Relaxed structures: amorphous Ta40Zr36Hf24 oxide

A learned potential made each cell by melting and quenching, and DFT then relaxed it at 0 K.

A cell of the glass, with its volume free (Hf7O66Ta12Zr11), relaxed in r2SCAN+rVV10:
96
Lattice="10.8212 0 0 0 10.8212 0 0 0 10.8212" pbc="T T T"
O 2.936 0.009 0.179
O 8.804 9.195 0.47
Hf 7.717 3.087 0.644
O 5.628 9.874 0.562
O 0.826 4.222 1.007
O 6.862 7.239 0.997
O 5.933 2.133 1.123
Hf 10.494 10.404 1.171
O 3.204 2.603 1.296
O 8.274 1.087 1.39
O 1.723 6.81 1.383
O 0.653 1.695 1.524
O 4.338 5.573 1.555
O 9.046 6.036 1.653
Hf 6.402 0.222 1.829
Ta 2.735 0.878 1.926
Ta 8.574 7.822 1.925
Zr 4.801 3.659 2.091
O 9.24 3.218 2.198
O 6.868 4.288 2.176
O 1.466 10.189 2.24
O 10.315 8.516 2.369
Ta 3.035 6.401 2.709
O 4.466 0.518 2.792
O 7.305 9.26 2.779
Zr 0.919 3.372 2.96
O 3.97 8.016 2.98
O 9.773 0.012 3.146
O 2.764 4.467 3.22
Ta 8.857 1.63 3.321
Hf 8.529 4.889 3.324
O 2.065 1.735 3.642
O 10.648 5.007 3.551
O 7.043 0.887 3.763
O 8.367 7.186 3.834
Zr 0.87 9.18 3.929
O 1.423 7.113 4.019
O 4.906 3.061 4.065
O 10.425 2.35 4.407
O 7.967 3.097 4.407
Ta 7.215 8.667 4.645
O 3.852 6.231 4.655
Hf 5.202 1.084 4.751
O 5.461 9.768 4.811
O 2.698 9.384 4.888
Ta 4.171 8.249 4.954
Hf 10.581 6.447 5.065
O 6.062 7.368 5.181
O 0.423 10.757 5.161
Zr 3.733 4.357 5.319
O 10.301 8.418 5.336
O 8.958 5.225 5.35
O 1.82 3.791 5.49
O 3.427 1.295 5.757
Zr 1.292 1.644 5.785
O 7.998 9.531 6.066
Zr 8.916 3.291 6.186
O 8.684 1.184 6.636
Zr 9.979 10.101 6.648
O 5.872 1.181 6.705
O 4.826 3.539 6.829
O 3.962 7.846 6.824
O 0.344 5.912 6.873
O 10.782 3.077 6.965
O 2.988 5.393 7.222
Ta 1.307 4.407 7.438
O 0.703 0.496 7.499
O 7.682 3.977 7.478
Ta 4.001 1.719 7.676
O 2.339 2.615 7.706
Ta 7.352 0.56 8.03
O 0.075 8.861 8.018
O 3.293 0.143 8.418
Ta 3.694 6.912 8.447
Hf 6.062 3.815 8.495
O 8.737 10.149 8.539
O 5.274 5.7 8.628
O 5.942 10.269 8.617
O 2.812 8.574 9.082
Zr 1.389 10.165 9.07
O 4.733 2.46 9.217
O 7.84 7.263 9.167
O 7.261 1.941 9.251
O 0.927 4.256 9.306
Zr 9.567 8.412 9.517
O 2.572 6.064 9.745
O 4.997 7.759 9.759
Zr 4.439 9.793 9.85
O 10.362 6.581 10.027
O 0.135 0.641 10.163
Ta 6.493 6.564 10.157
O 9.352 3.16 10.321
O 6.8 4.607 10.312
Zr 0.308 2.623 10.472
O 0.421 9.083 10.583
Ta 1.02 5.808 10.765

A cell of the glass, with its volume free (Hf7O66Ta12Zr11), relaxed in r2SCAN+rVV10:
96
Lattice="10.8169 0 0 0 10.8169 0 0 0 10.8169" pbc="T T T"
O 2.4 10.071 0.13
Zr 0.826 4.292 0.537
Hf 5.311 4.387 0.56
Ta 0.866 8.923 0.741
O 4.952 6.362 0.948
O 8.004 10.752 0.943
O 6.815 2.868 1.036
O 5.16 10.564 1.015
O 9.793 3.968 1.109
O 2.24 7.485 1.154
O 9.904 7.995 1.183
O 1.51 2.474 1.398
O 6.824 8.088 1.37
O 4.38 3.03 1.84
O 0.732 10.646 1.786
Ta 6.632 10.016 1.923
O 1.956 4.871 2.253
O 6.077 4.783 2.693
Hf 5.92 6.774 2.796
Zr 2.751 3.016 2.94
Hf 6.24 2.726 2.99
Zr 1.943 6.744 2.994
Ta 9.448 7.907 2.994
O 0.684 8.613 3.04
O 10.618 6.236 3.199
O 6.557 0.62 3.302
O 7.949 6.809 3.447
O 3.933 7.044 3.446
O 2.354 1.092 3.509
O 5.769 8.93 3.525
O 8.442 9.473 3.475
Ta 1.138 10.547 3.746
O 10.414 1.032 3.814
O 7.957 2.868 4.012
O 4.751 2.435 4.431
O 0.036 3.897 4.371
O 2.707 9.372 4.464
Ta 9.651 2.487 4.65
O 2.675 3.898 4.867
Hf 6.87 10.185 4.949
O 1.645 6.374 4.958
O 5.979 6.863 4.988
Ta 4.237 8.389 4.959
Ta 10.575 5.671 5.105
O 9.772 7.554 5.16
O 8.767 5.238 5.561
O 0.454 10.256 5.593
Ta 7.714 6.877 5.693
O 5.184 9.742 5.868
Ta 3.66 2.589 5.988
O 2.642 1.002 6.087
O 7.864 8.802 6.088
O 7.205 0.808 6.278
O 3.692 7.28 6.32
O 9.823 2.216 6.447
Hf 2.706 5.498 6.474
O 4.57 4.557 6.582
Zr 9.882 9.129 6.794
O 0.505 5.594 6.933
Ta 1.91 10.422 7.225
O 2.434 3.489 7.35
O 7.114 3.348 7.436
O 7.183 6.43 7.419
O 1.04 8.646 7.372
O 4.686 2.022 7.527
Ta 6.581 1.577 7.857
Zr 5.987 4.882 7.932
O 9.435 10.662 7.929
O 9.701 7.541 8.045
O 3.41 9.981 8.141
O 2.482 6.14 8.399
O 1.119 0.736 8.457
Zr 10.214 2.207 8.459
Ta 0.565 6.855 8.572
O 9.47 3.905 9.001
O 5.985 0.226 9.094
O 8.051 1.705 9.178
Hf 3.222 3.171 9.178
O 5.074 6.202 9.182
O 5.26 3.54 9.491
O 7.691 8.762 9.63
O 1.182 3.023 9.711
O 1.531 8.012 9.796
Zr 8.696 10.499 9.88
Hf 4.273 10.425 9.978
O 3.271 1.434 10.076
O 0.3 5.8 10.089
Zr 3.349 6.856 10.195
Zr 6.516 7.344 10.245
O 4.683 8.432 10.161
O 10.608 9.855 10.314
O 10.059 1.484 10.4
O 7.169 5.234 10.508
Zr 8.399 3.505 10.644
O 3.186 4.676 10.613
Zr 1.239 1.011 10.798

A cell of the glass, with its volume free (Hf7O71Ta14Zr11), relaxed in r2SCAN+rVV10:
103
Lattice="10.8934 0 0 0 10.8934 0 0 0 10.8934" pbc="T T T"
Zr 7.527 2.524 0.038
O 9.252 8.056 0.14
O 9.989 3.142 0.25
O 3.598 4.029 0.232
Ta 2.732 5.707 0.579
O 6.514 10.301 0.699
O 7.43 4.367 0.817
O 1.225 7.254 0.756
O 1.175 4.498 0.878
Zr 8.575 6.06 0.945
O 4.339 8.813 1.086
O 1.566 9.807 1.087
O 5.68 2.405 1.162
O 8.278 1.351 1.385
O 7.047 7.431 1.432
O 0.255 1.376 1.574
O 3.622 0.962 1.655
O 5.226 5.52 1.703
Ta 5.18 10.498 2.009
O 9.797 5.253 2.2
Zr 0.016 3.51 2.336
O 3.124 6.681 2.305
O 10.591 8.624 2.321
Ta 5.736 3.904 2.361
Hf 1.857 0.477 2.461
Zr 5.298 7.398 2.514
Zr 1.814 8.277 2.501
O 5.913 9.225 3.132
O 3.351 9.729 3.173
O 6.039 0.849 3.266
Zr 8.209 1.113 3.336
O 1.572 2.295 3.339
O 9.426 2.751 3.524
O 4.256 3.547 3.497
O 7.089 4.101 3.579
O 1.405 4.541 3.766
O 1.147 10.096 3.969
O 9.133 10.405 3.971
O 0.789 7.317 4.097
Ta 10.142 8.864 4.17
O 5.958 6.837 4.351
O 8.728 7.629 4.487
O 3.455 1.146 4.574
Ta 2.72 3.143 4.636
O 7.38 1.88 5.031
Ta 0.805 5.776 5.136
Zr 8.408 3.725 5.191
O 10.023 5.134 5.191
Ta 2.92 10.111 5.174
Hf 5.472 1.175 5.296
O 4.796 10.108 5.632
Ta 7.226 7.172 5.697
O 2.656 8.351 5.677
O 2.55 4.864 5.839
O 1.854 2.395 6.11
O 4.766 2.917 6.087
O 10.707 8.912 6.064
O 9.857 2.669 6.153
O 7.57 5.312 6.233
O 7.35 9.092 6.217
O 1.961 10.639 6.82
O 8.949 0.202 6.996
O 0.984 6.475 6.998
O 5.872 7.332 7.184
O 5.801 0.811 7.312
O 7.406 2.82 7.329
O 8.72 7.177 7.322
Zr 1.759 8.517 7.543
Hf 9.186 9.156 7.46
Zr 5.838 9.638 7.573
Ta 9.103 1.906 7.656
Ta 2.45 5.296 7.79
Zr 1.876 1.643 7.914
Ta 5.515 2.989 7.906
O 3.282 6.999 7.997
O 4.213 4.628 8.132
O 3.797 9.423 8.108
O 1.364 3.731 8.271
Hf 8.329 5.543 8.401
O 10.866 1.332 8.541
O 9.545 3.909 8.491
O 3.717 2.148 8.574
O 6.477 4.668 8.659
O 10.691 8.692 8.788
O 7.68 9.561 8.824
Hf 5.286 6.401 8.861
O 5.543 8.525 9.52
O 8.74 1.517 9.636
O 5.87 2.247 9.665
O 1.75 5.717 9.656
O 1.927 8.799 9.669
O 7.221 6.716 9.757
Hf 0.172 4.399 9.87
O 9.665 5.787 10.066
Ta 3.768 9.124 10.097
O 4.076 0.009 10.305
O 1.645 1.751 10.255
O 3.979 6.762 10.455
Ta 10.612 1.336 10.58
Hf 7.346 8.708 10.614
Zr 3.956 2.067 10.695
Ta 0.173 8.719 10.784
O 10.22 10.424 10.785
